Relaxed point defects in TaZn2N3 (Cmc21)

Each is one defect in a periodic cell, named by the atoms that it adds and removes. Nearby atoms may have rearranged, and its site needn't be the most stable one. Unless it was free, the lattice is the bulk crystal's, which may come from another functional.

N in place of one Zn atom (N37Ta12Zn23, charge -2, atomic moments summing to 0.7 μB), loosely relaxed in r2SCAN:
72
Lattice="-9.7974 0 0 -4.8987 -8.5997 0 0 0 10.7528" pbc="T T T"
Zn -11.471 -3.808 0.013
Zn -6.62 -0.877 0.014
N -13.48 -6.91 1.163
N -9.791 -6.623 1.959
N -11.325 -3.812 2.044
N -8.217 -3.833 2.021
N -4.862 -3.753 1.996
N -3.345 -0.965 2.021
N -9.843 -0.919 1.951
N -6.52 -6.678 2.058
N -6.477 -0.965 2.054
N -12.995 -6.607 2.424
Ta -4.94 -7.628 2.563
Ta -9.773 -4.758 2.639
Ta -4.896 -1.884 2.645
Zn -8.129 -7.674 2.692
Zn -6.57 -4.783 2.696
Zn -8.13 -1.93 2.674
Zn -1.692 -1.915 2.685
Zn -11.344 -7.694 2.77
Zn -3.158 -4.658 2.794
N -4.877 -7.736 4.646
N -9.78 -4.842 4.623
N -4.886 -1.966 4.627
N -8.229 -7.639 4.723
N -6.46 -4.76 4.723
N -8.215 -1.908 4.701
N -1.59 -1.901 4.711
N -11.339 -7.643 4.785
N -3.318 -4.742 4.799
Ta -9.781 -6.704 5.347
Zn -6.557 -6.678 5.336
Ta -4.907 -3.827 5.343
Ta -9.8 -0.988 5.296
Zn -13.027 -6.686 5.382
Zn -11.465 -3.78 5.411
Zn -8.103 -3.795 5.393
Zn -6.589 -0.943 5.402
Zn -3.214 -0.933 5.409
N -6.482 -6.696 7.349
N -9.771 -6.613 7.312
N -4.921 -3.741 7.307
N -9.805 -0.932 7.264
N -13.109 -6.709 7.41
N -11.342 -3.844 7.411
N -8.216 -3.831 7.411
N -6.458 -0.993 7.41
N -3.332 -0.979 7.436
Ta -4.919 -7.645 7.947
Ta -9.777 -4.756 8.022
Zn -11.508 -7.67 8.106
Zn -8.089 -7.67 8.098
Zn -3.187 -4.857 8.096
Zn -6.57 -4.821 8.075
Zn -8.116 -1.933 8.08
Ta -4.899 -1.897 8.06
Zn -1.679 -1.949 8.094
N -5.124 -7.824 9.825
N -11.184 -7.708 10.031
N -9.781 -4.822 9.992
N -3.328 -4.508 10.005
N -4.95 -1.959 10.036
N -8.185 -7.607 10.108
N -6.453 -4.767 10.08
N -8.237 -1.878 10.091
N -1.558 -1.907 10.114
Ta -9.792 -6.714 10.693
Zn -6.526 -6.664 10.745
Zn -8.096 -3.79 10.727
Ta -4.881 -3.843 10.724
Ta -9.812 -0.94 10.688
Zn -3.22 -0.922 10.716

N in place of one Ta atom (N37Ta11Zn24, charge -2), loosely relaxed in r2SCAN:
72
Lattice="-9.7974 0 0 -4.8987 -8.5997 0 0 0 10.7528" pbc="T T T"
Ta -9.803 -6.721 0.032
Zn -11.49 -3.817 0.048
Zn -8.095 -3.82 0.039
Zn -6.614 -0.936 0.039
Zn -3.166 -0.934 0.038
N -9.789 -1.12 1.787
N -13.52 -6.707 1.942
N -6.068 -6.712 1.934
N -9.813 -6.627 2.004
N -4.894 -3.694 1.975
N -11.391 -3.913 2.067
N -8.195 -3.909 2.058
N -6.48 -0.918 2.072
N -3.298 -0.912 2.071
N -4.897 -6.808 2.591
Zn -11.794 -7.666 2.732
Zn -7.78 -7.671 2.74
Ta -9.788 -4.782 2.669
Zn -6.541 -4.754 2.732
Zn -3.251 -4.756 2.738
Zn -8.212 -1.885 2.682
Zn -1.574 -1.884 2.679
Ta -4.887 -1.812 2.658
N -4.886 -1.953 4.629
N -11.386 -7.6 4.702
N -8.199 -7.592 4.704
N -9.786 -4.862 4.661
N -6.454 -4.769 4.738
N -3.337 -4.761 4.744
N -8.185 -1.897 4.725
N -1.6 -1.896 4.721
Ta -9.799 -6.722 5.325
Ta -4.903 -3.822 5.328
N -4.886 -7.776 5.358
Zn -13.04 -6.668 5.413
Zn -6.542 -6.671 5.417
Zn -11.491 -3.776 5.395
Zn -8.099 -3.782 5.394
Ta -9.794 -1.049 5.437
Zn -6.602 -0.899 5.391
Zn -3.183 -0.901 5.389
N -9.798 -6.656 7.313
N -4.901 -3.737 7.309
N -11.357 -3.889 7.417
N -8.23 -3.886 7.417
N -9.797 -1.076 7.431
N -6.452 -0.973 7.425
N -3.334 -0.963 7.428
N -13.063 -6.671 7.486
N -6.52 -6.677 7.49
Ta -4.888 -7.668 7.786
Ta -9.788 -4.798 8.032
Ta -4.888 -1.884 8.042
Zn -11.477 -7.674 8.13
Zn -8.111 -7.672 8.137
Zn -6.575 -4.806 8.099
Zn -3.212 -4.807 8.104
Zn -8.092 -1.989 8.102
Zn -1.697 -1.989 8.102
N -4.89 -7.806 9.818
N -9.788 -4.884 10.021
N -4.885 -1.966 10.03
N -6.438 -4.764 10.117
N -3.348 -4.758 10.122
N -8.168 -1.964 10.094
N -1.615 -1.971 10.095
N -11.385 -7.617 10.175
N -8.206 -7.607 10.181
Zn -13.183 -6.729 10.669
Zn -6.404 -6.727 10.662
Ta -4.899 -3.827 10.733
Ta -9.795 -1.048 10.672

N in place of one Ta atom (N37Ta11Zn24, charge -4), loosely relaxed in r2SCAN:
72
Lattice="-9.7974 0 0 -4.8987 -8.5997 0 0 0 10.7528" pbc="T T T"
Ta -9.798 -6.686 0.015
Zn -6.593 -0.913 0.033
Zn -3.193 -0.916 0.028
Zn -11.477 -3.795 0.058
Zn -8.102 -3.802 0.057
N -9.784 -1.177 1.766
N -13.501 -6.669 2.013
N -9.778 -6.7 1.979
N -6.091 -6.691 1.999
N -4.897 -3.704 1.973
N -11.383 -3.929 2.073
N -8.189 -3.924 2.077
N -6.492 -0.948 2.06
N -3.293 -0.942 2.057
N -4.895 -7.062 2.628
Ta -4.887 -1.823 2.648
Zn -11.829 -7.677 2.698
Zn -7.77 -7.676 2.699
Ta -9.783 -4.82 2.656
Zn -6.514 -4.828 2.698
Zn -3.268 -4.814 2.705
Zn -8.202 -1.918 2.673
Zn -1.58 -1.909 2.666
N -4.891 -1.936 4.641
N -11.392 -7.585 4.69
N -8.202 -7.587 4.697
N -9.787 -4.819 4.66
N -6.455 -4.761 4.744
N -3.338 -4.745 4.745
N -8.189 -1.875 4.726
N -1.602 -1.873 4.716
Ta -9.8 -6.705 5.305
Ta -4.906 -3.813 5.329
N -4.885 -7.768 5.407
Zn -13.041 -6.653 5.406
Zn -6.546 -6.664 5.41
Zn -11.487 -3.767 5.377
Zn -8.105 -3.775 5.378
Ta -9.8 -1.039 5.44
Zn -6.59 -0.886 5.373
Zn -3.205 -0.894 5.371
N -9.798 -6.673 7.309
N -4.904 -3.77 7.321
N -11.365 -3.885 7.407
N -8.221 -3.882 7.409
N -9.799 -1.065 7.442
N -6.461 -0.97 7.414
N -3.329 -0.968 7.414
N -13.058 -6.671 7.488
N -6.527 -6.678 7.493
Ta -4.888 -7.647 7.808
Ta -9.789 -4.798 8.021
Ta -4.89 -1.893 8.018
Zn -11.471 -7.673 8.141
Zn -8.12 -7.674 8.138
Zn -6.571 -4.807 8.113
Zn -3.217 -4.805 8.117
Zn -8.091 -1.991 8.1
Zn -1.699 -1.99 8.099
N -4.884 -7.778 9.84
N -9.783 -4.814 10.003
N -4.89 -1.935 10.002
N -6.442 -4.743 10.124
N -3.339 -4.725 10.124
N -8.157 -1.943 10.087
N -1.627 -1.944 10.085
N -11.389 -7.595 10.174
N -8.202 -7.591 10.171
Zn -13.18 -6.705 10.75
Zn -6.403 -6.712 10.739
Ta -4.899 -3.805 10.746
Ta -9.793 -1.035 10.662

N in place of one Ta atom (N37Ta11Zn24, charge -1, atomic moments summing to 0.7 μB), loosely relaxed in r2SCAN:
72
Lattice="-9.7974 0 0 -4.8987 -8.5997 0 0 0 10.7528" pbc="T T T"
Ta -9.801 -6.726 0.026
Zn -11.48 -3.802 0.042
Zn -8.109 -3.805 0.037
Zn -6.614 -0.955 0.025
Zn -3.172 -0.951 0.027
N -9.791 -1.098 1.805
N -13.511 -6.714 1.975
N -9.796 -6.65 2.011
N -6.069 -6.717 1.97
N -4.893 -3.727 1.983
N -11.378 -3.917 2.062
N -8.205 -3.905 2.059
N -6.466 -0.951 2.056
N -3.303 -0.939 2.06
N -4.89 -6.877 2.411
Zn -11.603 -7.709 2.741
Ta -9.785 -4.782 2.681
Zn -8.211 -1.861 2.697
Zn -1.573 -1.871 2.692
Ta -4.883 -1.842 2.664
Zn -7.922 -7.709 2.76
Zn -6.557 -4.678 2.777
Zn -3.231 -4.684 2.78
N -4.886 -1.965 4.635
N -11.378 -7.598 4.715
N -8.21 -7.59 4.721
N -9.788 -4.854 4.663
N -8.182 -1.892 4.725
N -1.605 -1.896 4.721
N -6.455 -4.771 4.755
N -3.338 -4.764 4.758
N -4.893 -7.756 5.252
Ta -9.801 -6.709 5.343
Zn -13.042 -6.68 5.409
Zn -6.552 -6.677 5.424
Zn -11.489 -3.767 5.403
Zn -8.106 -3.77 5.4
Ta -4.903 -3.827 5.352
Ta -9.796 -1.036 5.406
Zn -6.603 -0.903 5.398
Zn -3.183 -0.907 5.395
N -9.803 -6.646 7.328
N -4.903 -3.745 7.331
N -11.357 -3.881 7.423
N -8.231 -3.881 7.422
N -9.798 -1.032 7.406
N -6.455 -0.975 7.428
N -3.335 -0.968 7.428
N -13.076 -6.677 7.485
N -6.518 -6.684 7.495
Ta -4.893 -7.656 7.836
Ta -9.79 -4.785 8.045
Ta -4.89 -1.885 8.044
Zn -11.478 -7.677 8.11
Zn -8.122 -7.678 8.116
Zn -6.58 -4.805 8.098
Zn -3.208 -4.805 8.097
Zn -8.103 -1.981 8.094
Zn -1.688 -1.976 8.094
N -4.892 -7.766 9.873
N -9.787 -4.888 10.035
N -4.886 -1.981 10.031
N -6.447 -4.771 10.139
N -3.342 -4.764 10.137
N -8.182 -1.953 10.09
N -1.606 -1.959 10.092
N -11.373 -7.634 10.17
N -8.217 -7.625 10.173
Zn -13.123 -6.723 10.586
Zn -6.468 -6.722 10.588
Ta -4.899 -3.835 10.736
Ta -9.796 -1.042 10.688

N in place of one Ta atom (N37Ta11Zn24, charge -3, atomic moments summing to 0.7 μB), loosely relaxed in r2SCAN:
72
Lattice="-9.7974 0 0 -4.8987 -8.5997 0 0 0 10.7528" pbc="T T T"
Ta -9.8 -6.713 0.017
Zn -6.612 -0.929 0.042
Zn -3.168 -0.928 0.04
Zn -11.49 -3.811 0.061
Zn -8.093 -3.812 0.055
N -9.788 -1.145 1.767
N -13.492 -6.652 1.992
N -6.102 -6.659 1.982
N -9.794 -6.621 1.976
N -4.897 -3.655 1.975
N -11.381 -3.902 2.075
N -8.196 -3.895 2.072
N -6.487 -0.929 2.067
N -3.297 -0.918 2.067
N -4.9 -7.039 2.622
Zn -11.888 -7.688 2.71
Zn -7.717 -7.676 2.707
Ta -9.784 -4.786 2.665
Zn -6.527 -4.819 2.692
Zn -3.257 -4.816 2.697
Zn -8.213 -1.892 2.678
Zn -1.575 -1.885 2.673
Ta -4.886 -1.799 2.667
N -4.886 -1.946 4.649
N -11.389 -7.604 4.687
N -8.201 -7.596 4.691
N -9.785 -4.858 4.664
N -6.453 -4.762 4.735
N -3.335 -4.752 4.74
N -8.191 -1.885 4.73
N -1.596 -1.882 4.723
Ta -9.801 -6.726 5.305
Ta -4.901 -3.822 5.319
N -4.886 -7.769 5.397
Zn -13.039 -6.66 5.397
Zn -6.544 -6.665 5.398
Zn -11.493 -3.77 5.381
Zn -8.092 -3.778 5.381
Zn -6.599 -0.894 5.387
Zn -3.188 -0.896 5.384
Ta -9.795 -1.039 5.451
N -9.8 -6.655 7.3
N -4.901 -3.74 7.305
N -11.357 -3.884 7.409
N -8.228 -3.882 7.408
N -9.798 -1.071 7.447
N -6.454 -0.969 7.425
N -3.334 -0.961 7.426
N -13.062 -6.665 7.482
N -6.522 -6.671 7.484
Ta -4.889 -7.657 7.795
Ta -9.788 -4.797 8.02
Ta -4.889 -1.889 8.037
Zn -11.481 -7.669 8.135
Zn -8.108 -7.668 8.135
Zn -6.575 -4.804 8.106
Zn -3.21 -4.804 8.113
Zn -8.09 -1.989 8.102
Zn -1.7 -1.988 8.102
N -4.889 -7.788 9.829
N -9.785 -4.869 10.003
N -4.885 -1.969 10.02
N -6.441 -4.755 10.115
N -3.345 -4.748 10.121
N -8.164 -1.96 10.09
N -1.619 -1.967 10.091
N -11.384 -7.615 10.169
N -8.206 -7.607 10.167
Zn -13.183 -6.728 10.741
Zn -6.403 -6.726 10.731
Ta -4.899 -3.827 10.744
Ta -9.794 -1.041 10.663

N in place of one Ta atom (N37Ta11Zn24, charge +1, atomic moments summing to 0.7 μB), loosely relaxed in r2SCAN:
72
Lattice="-9.7974 0 0 -4.8987 -8.5997 0 0 0 10.7528" pbc="T T T"
Ta -9.812 -6.722 0.037
Zn -11.484 -3.821 0
Zn -8.105 -3.828 -0.001
Zn -6.604 -0.943 0.012
Zn -3.181 -0.938 0.014
Zn -13.119 -6.706 0.075
Zn -6.468 -6.709 0.073
N -9.791 -1.291 1.916
N -9.852 -6.644 2.015
N -11.401 -3.924 2.036
N -8.191 -3.942 2.032
N -4.897 -3.743 1.98
N -6.477 -0.967 2.05
N -3.304 -0.955 2.055
N -13.5 -6.823 2.23
N -6.067 -6.826 2.232
Ta -9.795 -4.798 2.67
Zn -8.101 -1.996 2.683
Zn -1.689 -1.989 2.691
Ta -4.889 -1.857 2.659
Zn -7.836 -7.768 2.829
Zn -11.653 -7.725 2.787
N -4.88 -7.1 2.834
Zn -6.535 -4.758 2.75
Zn -3.257 -4.744 2.758
N -4.878 -7.559 4.163
N -4.886 -1.954 4.638
N -9.794 -4.853 4.658
N -6.466 -4.73 4.75
N -8.257 -1.863 4.714
N -1.535 -1.868 4.72
N -11.375 -7.623 4.764
N -8.207 -7.615 4.768
N -3.328 -4.722 4.753
Ta -9.797 -0.834 5.139
Ta -9.799 -6.713 5.361
Zn -13.011 -6.623 5.357
Zn -6.588 -6.609 5.386
Zn -11.456 -3.763 5.41
Zn -8.139 -3.763 5.403
Ta -4.903 -3.809 5.362
Zn -6.597 -0.922 5.424
Zn -3.193 -0.923 5.435
N -9.796 -0.811 7.137
N -9.798 -6.624 7.347
N -4.899 -3.732 7.343
N -13.141 -6.696 7.387
N -6.444 -6.702 7.398
N -11.355 -3.845 7.431
N -8.229 -3.842 7.429
N -6.458 -0.958 7.442
N -3.325 -0.947 7.451
Ta -4.887 -7.631 8.005
Zn -8.126 -1.926 8.03
Zn -1.655 -1.92 8.028
Zn -11.498 -7.654 8.123
Zn -8.092 -7.65 8.142
Ta -9.788 -4.763 8.052
Zn -6.577 -4.801 8.097
Zn -3.212 -4.805 8.092
Ta -4.888 -1.875 8.055
N -4.891 -7.751 10.015
N -9.794 -4.88 10.042
N -4.887 -1.991 10.04
N -6.444 -4.811 10.142
N -3.342 -4.801 10.139
N -8.233 -1.93 10.064
N -1.554 -1.931 10.067
N -11.404 -7.616 10.18
N -8.193 -7.602 10.201
Ta -4.9 -3.854 10.736
Ta -9.795 -1.021 10.694

Zn in place of one N atom (N35Ta12Zn25, charge +1), loosely relaxed in r2SCAN:
72
Lattice="-9.7974 0 0 -4.8987 -8.5997 0 0 0 10.7528" pbc="T T T"
Zn -6.541 -6.651 0.014
Zn -11.44 -3.762 0.01
Zn -8.077 -3.783 0.042
Zn -6.579 -0.924 0.024
Zn -3.214 -0.926 0.012
N -9.739 -6.609 1.938
N -9.817 -0.945 1.924
Zn -13.309 -6.754 1.992
N -6.503 -6.665 2.025
N -11.287 -3.773 2.024
N -4.872 -3.785 1.964
N -3.398 -1.005 2.031
N -8.192 -3.815 2.072
N -6.501 -0.95 2.058
Zn -8.194 -7.706 2.728
Zn -6.568 -4.807 2.734
Ta -9.747 -4.738 2.653
Zn -8.148 -1.906 2.738
Ta -4.947 -1.917 2.65
Zn -1.735 -1.938 2.747
Zn -11.225 -7.715 2.767
Zn -3.115 -4.519 2.794
Ta -5.478 -7.974 2.931
N -9.781 -4.85 4.632
N -4.905 -1.992 4.635
N -11.381 -7.638 4.75
N -3.329 -4.772 4.742
N -4.954 -7.787 4.841
N -8.264 -7.635 4.77
N -6.471 -4.778 4.756
N -8.245 -1.902 4.76
N -1.591 -1.929 4.773
Ta -4.914 -3.848 5.348
Zn -13.05 -6.691 5.353
Ta -9.819 -6.698 5.365
Zn -11.463 -3.825 5.422
Zn -8.108 -3.802 5.407
Zn -6.601 -0.947 5.398
Zn -3.235 -0.945 5.41
Zn -6.641 -6.644 5.475
Ta -9.817 -1.063 5.464
N -9.794 -6.609 7.34
N -4.902 -3.751 7.321
N -13.113 -6.689 7.426
N -11.333 -3.827 7.431
N -8.212 -3.835 7.434
N -6.463 -0.996 7.414
N -3.342 -0.969 7.438
N -9.794 -0.922 7.437
N -6.481 -6.695 7.465
Zn -11.451 -7.694 8.01
Ta -4.893 -7.616 8.003
Zn -3.201 -4.764 8.008
Ta -9.769 -4.747 8.048
Ta -4.897 -1.894 8.044
Zn -8.113 -7.678 8.091
Zn -6.574 -4.797 8.101
Zn -8.089 -1.953 8.121
Zn -1.707 -1.939 8.106
N -11.282 -7.667 10.049
N -4.842 -7.661 9.988
N -9.757 -4.838 10.033
N -3.287 -4.684 10.049
N -4.901 -1.981 10.035
N -8.188 -7.617 10.114
N -6.434 -4.752 10.121
N -8.222 -1.888 10.139
N -1.555 -1.861 10.118
Zn -12.903 -6.612 10.318
Ta -9.755 -6.708 10.7
Ta -4.875 -3.84 10.716
Ta -9.788 -0.944 10.697

Zn in place of one N atom (N35Ta12Zn25, charge +3), loosely relaxed in r2SCAN:
72
Lattice="-9.7974 0 0 -4.8987 -8.5997 0 0 0 10.7528" pbc="T T T"
Zn -6.564 -6.678 0.04
Ta -4.906 -3.877 0.039
Zn -8.115 -3.804 0.04
Zn -6.602 -0.97 0.034
Zn -3.218 -0.949 0.036
Zn -12.634 -5.931 1.369
N -9.816 -6.636 1.972
N -11.448 -3.94 2.035
N -4.947 -3.739 2.027
N -9.797 -0.809 1.998
N -6.369 -6.727 2.096
N -8.264 -3.855 2.071
N -3.355 -0.975 2.063
N -6.52 -0.943 2.065
Zn -8.073 -7.699 2.731
Ta -4.809 -7.584 2.67
Ta -9.807 -4.78 2.688
Zn -8.126 -1.96 2.738
Ta -4.943 -1.852 2.679
Zn -1.713 -1.918 2.704
Zn -11.371 -7.729 2.802
Zn -6.623 -4.801 2.783
Zn -3.289 -4.302 3.075
N -4.901 -7.696 4.598
N -8.241 -7.637 4.73
N -9.806 -4.863 4.657
N -4.918 -1.982 4.656
N -8.254 -1.918 4.742
N -1.599 -1.942 4.709
N -11.399 -7.635 4.782
N -6.485 -4.76 4.787
N -3.363 -4.742 4.933
Ta -9.833 -1.001 5.288
Zn -13.018 -6.667 5.445
Ta -9.798 -6.72 5.36
Zn -6.621 -6.656 5.397
Zn -8.137 -3.8 5.44
Ta -4.975 -3.811 5.448
Zn -6.621 -0.956 5.416
Zn -3.229 -0.943 5.416
Zn -11.441 -3.784 5.49
N -9.782 -6.638 7.335
N -9.836 -0.942 7.26
N -6.505 -6.712 7.411
N -4.931 -3.775 7.437
N -6.482 -1.044 7.43
N -3.355 -1 7.445
N -13.149 -6.738 7.544
N -11.36 -3.855 7.498
N -8.238 -3.856 7.462
Zn -11.379 -7.747 7.961
Ta -4.986 -7.698 7.966
Zn -3.229 -4.771 8.018
Zn -8.12 -7.704 8.092
Ta -9.78 -4.782 8.066
Zn -6.616 -4.834 8.143
Zn -8.143 -1.959 8.093
Ta -4.907 -1.904 8.101
Zn -1.7 -1.942 8.09
Zn -13.001 -6.826 9.856
N -4.963 -7.765 9.956
N -11.291 -7.705 10.072
N -8.184 -7.646 10.133
N -9.771 -4.889 10.054
N -4.887 -2.032 10.093
N -8.26 -1.902 10.133
N -1.572 -1.911 10.137
N -6.453 -4.778 10.179
N -3.294 -4.885 10.301
Ta -9.758 -6.754 10.723
Zn -11.412 -3.787 10.708
Ta -9.819 -0.987 10.739

Zn in place of one N atom (N35Ta12Zn25, charge +5), loosely relaxed in r2SCAN:
72
Lattice="-9.7974 0 0 -4.8987 -8.5997 0 0 0 10.7528" pbc="T T T"
Ta -9.846 -6.772 0.013
Zn -11.456 -3.854 0.006
Zn -8.13 -3.879 0.009
Ta -4.92 -3.841 0.021
Ta -9.799 -1.285 0.007
Zn -3.211 -1.001 0.043
Zn -6.61 -1.012 0.066
Ta -4.902 -7.547 1.641
N -6.539 -6.696 2.032
N -9.87 -6.639 2.001
N -11.32 -3.784 2.036
N -8.261 -3.819 2.038
N -4.919 -3.757 2.016
N -9.812 -0.866 2.007
N -3.344 -0.981 2.073
N -6.5 -0.939 2.101
N -13.282 -6.64 2.561
Zn -6.656 -4.765 2.633
Zn -8.15 -7.693 2.711
Ta -9.798 -4.772 2.666
Zn -3.132 -4.639 2.651
Zn -8.114 -1.934 2.694
Ta -4.92 -1.87 2.681
Zn -1.704 -1.901 2.702
Zn -11.534 -7.666 2.805
Zn -4.747 -6.106 4.004
N -8.199 -7.684 4.745
N -6.306 -4.965 4.706
N -9.775 -4.896 4.654
N -4.899 -1.987 4.675
N -11.416 -7.663 4.843
N -3.32 -4.744 4.849
N -8.272 -1.958 4.757
N -1.489 -1.888 4.75
Ta -9.764 -0.9 5.172
Ta -9.788 -6.764 5.349
Zn -11.378 -3.78 5.409
Zn -8.173 -3.843 5.393
Ta -4.893 -3.791 5.438
Zn -6.595 -0.975 5.445
Zn -3.198 -0.97 5.434
Zn -6.859 -6.613 5.66
Zn -12.653 -6.482 5.792
N -9.771 -0.851 7.142
N -9.79 -6.667 7.318
N -11.336 -3.895 7.407
N -8.197 -3.917 7.383
N -4.906 -3.777 7.389
N -6.46 -1.043 7.431
N -3.322 -1.021 7.428
N -6.431 -6.783 7.549
N -13.17 -6.748 7.66
Ta -9.769 -4.808 8.035
Zn -8.093 -2.02 8.021
Zn -1.671 -1.982 8.012
Zn -11.395 -7.789 8.094
Zn -8.15 -7.766 8.135
Ta -4.916 -7.757 8.146
Zn -6.563 -4.81 8.122
Zn -3.216 -4.712 8.118
Ta -4.885 -1.908 8.088
N -9.803 -4.924 10.023
N -8.206 -1.992 10.036
N -1.596 -1.966 10.03
N -11.356 -7.748 10.123
N -8.297 -7.71 10.137
N -6.459 -4.778 10.129
N -4.904 -2.004 10.072
Zn -12.883 -6.628 10.229
N -3.339 -4.745 10.161
N -4.865 -7.853 10.291
Zn -6.827 -6.595 10.663

Zn in place of one N atom (N35Ta12Zn25, charge -1), loosely relaxed in r2SCAN:
72
Lattice="-9.7974 0 0 -4.8987 -8.5997 0 0 0 10.7528" pbc="T T T"
Zn -6.577 -6.621 0.019
Zn -8.118 -3.761 0.015
Zn -11.501 -3.748 0.026
Zn -6.584 -0.873 0.03
Zn -3.19 -0.879 0.019
Zn -12.093 -6.738 1.918
N -9.937 -6.583 1.87
N -4.859 -3.776 1.946
N -6.383 -6.705 2.03
N -8.251 -3.917 2.033
N -6.435 -1.267 1.998
N -3.327 -0.925 2.026
N -9.816 -0.825 1.977
N -11.386 -3.773 2.059
Ta -4.672 -7.48 2.582
Zn -8.22 -2.031 2.626
Zn -8.05 -7.657 2.686
Ta -9.857 -4.76 2.65
Zn -6.562 -4.811 2.691
Ta -4.818 -1.943 2.682
Zn -1.668 -1.855 2.687
Zn -3.315 -4.814 2.796
Zn -11.851 -8.46 3.314
N -4.851 -7.684 4.598
N -9.811 -4.855 4.641
N -8.194 -7.602 4.705
N -6.445 -4.73 4.718
N -4.861 -1.974 4.69
N -8.182 -1.88 4.691
N -1.554 -1.854 4.715
N -3.308 -4.681 4.847
N -11.274 -7.744 5.035
Zn -12.964 -6.631 5.327
Zn -6.537 -6.639 5.318
Ta -9.769 -0.941 5.272
Ta -9.74 -6.706 5.391
Zn -8.113 -3.797 5.368
Ta -4.903 -3.817 5.405
Zn -11.444 -3.732 5.406
Zn -3.184 -0.9 5.404
Zn -6.534 -1.093 5.577
N -9.786 -0.879 7.248
N -6.472 -6.646 7.344
N -13.1 -6.652 7.391
N -9.734 -6.564 7.373
N -11.342 -3.782 7.425
N -8.208 -3.778 7.405
N -4.905 -3.718 7.386
N -3.31 -0.931 7.434
N -6.461 -0.985 7.54
Ta -4.9 -7.59 7.896
Zn -11.472 -7.632 8.017
Ta -9.771 -4.694 8.025
Zn -8.065 -7.634 8.089
Zn -6.588 -4.777 8.081
Zn -3.181 -4.775 8.058
Zn -8.147 -1.906 8.124
Ta -4.856 -1.867 8.087
Zn -1.646 -1.883 8.094
N -5.003 -7.694 9.829
N -11.358 -7.616 10.036
N -9.801 -4.78 9.998
N -8.221 -7.581 10.108
N -6.47 -4.723 10.101
N -3.331 -4.723 10.067
N -4.863 -1.952 10.053
N -8.244 -1.844 10.136
N -1.532 -1.843 10.132
Zn -13.204 -6.711 10.63
Ta -9.821 -6.668 10.649
Ta -4.89 -3.828 10.719
Ta -9.786 -0.878 10.744

Zn in place of one N atom (N35Ta12Zn25, charge -3), loosely relaxed in r2SCAN:
72
Lattice="-9.7974 0 0 -4.8987 -8.5997 0 0 0 10.7528" pbc="T T T"
Ta -4.908 -3.813 0.006
Zn -6.588 -0.928 0.043
Zn -3.205 -0.935 0.045
Zn -11.488 -3.793 0.066
Zn -8.116 -3.789 0.058
N -9.803 -0.954 1.775
N -13.1 -6.666 1.926
N -6.493 -6.678 1.931
N -9.801 -6.641 1.966
N -4.908 -3.727 1.989
N -11.363 -3.853 2.068
N -8.239 -3.845 2.063
N -6.464 -0.971 2.06
N -3.332 -0.969 2.065
Ta -4.89 -7.645 2.436
Zn -11.548 -7.659 2.709
Zn -8.045 -7.663 2.717
Ta -9.795 -4.773 2.661
Zn -6.588 -4.848 2.72
Zn -3.221 -4.844 2.726
Zn -8.163 -1.907 2.708
Ta -4.895 -1.874 2.7
Zn -1.63 -1.908 2.708
N -9.793 -4.846 4.635
N -11.306 -7.618 4.718
N -8.285 -7.616 4.728
N -6.494 -4.717 4.736
N -3.334 -4.709 4.739
N -8.139 -1.984 4.695
N -4.893 -1.965 4.672
N -1.646 -2.006 4.695
Zn -4.892 -7.736 4.814
Ta -4.917 -3.832 5.35
Ta -9.803 -6.685 5.379
Zn -11.487 -3.827 5.439
Zn -8.12 -3.816 5.438
Zn -6.653 -0.889 5.379
Zn -3.131 -0.895 5.383
Zn -12.862 -6.586 5.496
Zn -6.725 -6.585 5.5
Ta -9.797 -1.355 5.499
N -4.907 -3.721 7.343
N -9.8 -6.617 7.386
N -6.453 -0.955 7.419
N -3.33 -0.948 7.424
N -13.03 -6.59 7.532
N -6.557 -6.589 7.532
N -11.359 -3.858 7.47
N -8.235 -3.851 7.472
N -9.793 -1.031 7.48
Ta -4.89 -7.602 7.551
Ta -4.887 -1.864 8.035
Zn -11.476 -7.664 8.11
Zn -8.11 -7.661 8.115
Ta -9.791 -4.767 8.086
Zn -8.083 -1.939 8.096
Zn -1.699 -1.942 8.094
Zn -6.574 -4.744 8.156
Zn -3.22 -4.747 8.158
N -4.893 -7.752 9.79
N -4.893 -1.963 10.02
N -11.355 -7.643 10.13
N -8.239 -7.641 10.134
N -9.791 -4.857 10.066
N -8.18 -1.922 10.105
N -1.614 -1.935 10.104
N -6.458 -4.742 10.166
N -3.348 -4.735 10.165
Zn -13.106 -6.718 10.636
Zn -6.492 -6.719 10.641
Ta -9.802 -0.965 10.557
Ta -9.802 -6.727 10.749
